Relaxed crystal structures

LiScO2 (I41/amd), relaxed in rev-vdW-DF2:
{"group": "I4_1/amd", "origin": 1, "cell": {"a": 4.191, "c": 9.237}, "sites": [["Sc", "4a", 0, 0, 0], ["Li", "4b", 0, 0, 0.5], ["O", "8e", 0, 0, 0.2299]]}

LiYO2 (I41/amd), relaxed in rev-vdW-DF2:
{"group": "I4_1/amd", "origin": 1, "cell": {"a": 4.437, "c": 10.36}, "sites": [["Y", "4a", 0, 0, 0], ["Li", "4b", 0, 0, 0.5], ["O", "8e", 0, 0, 0.2228]]}

LiLuO2 (I41/amd), relaxed in rev-vdW-DF2:
{"group": "I4_1/amd", "origin": 1, "cell": {"a": 4.378, "c": 9.929}, "sites": [["Lu", "4a", 0, 0, 0], ["Li", "4b", 0, 0, 0.5], ["O", "8e", 0, 0, 0.2268]]}

Li2CO3 (C2/c), relaxed in rev-vdW-DF2:
{"group": "C2/c", "cell": {"a": 8.379, "b": 5, "c": 6.164, "beta": 114.58}, "sites": [["Li", "8f", 0.1969, 0.4475, 0.8358], ["C", "4e", 0, 0.0659, 0.25], ["O", "4e", 0, 0.3222, 0.25], ["O", "8f", 0.1469, 0.9351, 0.3119]]}

NaLi3O2 (Pn-3m), relaxed in rev-vdW-DF2:
{"group": "Pn-3m", "origin": 1, "cell": {"a": 4.939}, "sites": [["Na", "2a", 0, 0, 0], ["Li", "6d", 0, 0.5, 0.5], ["O", "4b", 0.25, 0.25, 0.25]]}

Li3CuO2 (Ibam), relaxed in rev-vdW-DF2:
{"group": "Ibam", "cell": {"a": 4.71, "b": 9.383, "c": 5.052}, "sites": [["Cu", "4c", 0, 0, 0], ["Li", "4b", 0.5, 0, 0.25], ["Li", "8g", 0, 0.2429, 0.25], ["O", "8j", 0.2835, 0.1387, 0]]}

Li3O(OH) (Ima2), relaxed in rev-vdW-DF2:
{"group": "Ima2", "cell": {"a": 4.888, "b": 8.893, "c": 4.626}, "sites": [["Li", "4a", 0, 0, 0.48], ["Li", "8c", 0.0199, 0.2326, 0.0508], ["O", "4b", 0.25, 0.137, 0.3186], ["O", "4b", 0.25, 0.869, 0.7781], ["H", "4b", 0.25, 0.9567, 0.9081]]}

Li3CuO2 (Pn-3m), relaxed in rev-vdW-DF2:
{"group": "Pn-3m", "origin": 1, "cell": {"a": 4.788}, "sites": [["Cu", "2a", 0, 0, 0], ["Li", "6d", 0, 0.5, 0.5], ["O", "4b", 0.25, 0.25, 0.25]]}
